Relaxed crystal structures

K3I2Br (P-3m1), relaxed in r2SCAN:
{"group": "P-3m1", "cell": {"a": 4.898, "c": 12.016}, "sites": [["K", "1a", 0, 0, 0], ["K", "2d", "1/3", "2/3", 0.349], ["I", "2d", "1/3", "2/3", 0.8253], ["Br", "1b", 0, 0, 0.5]]}
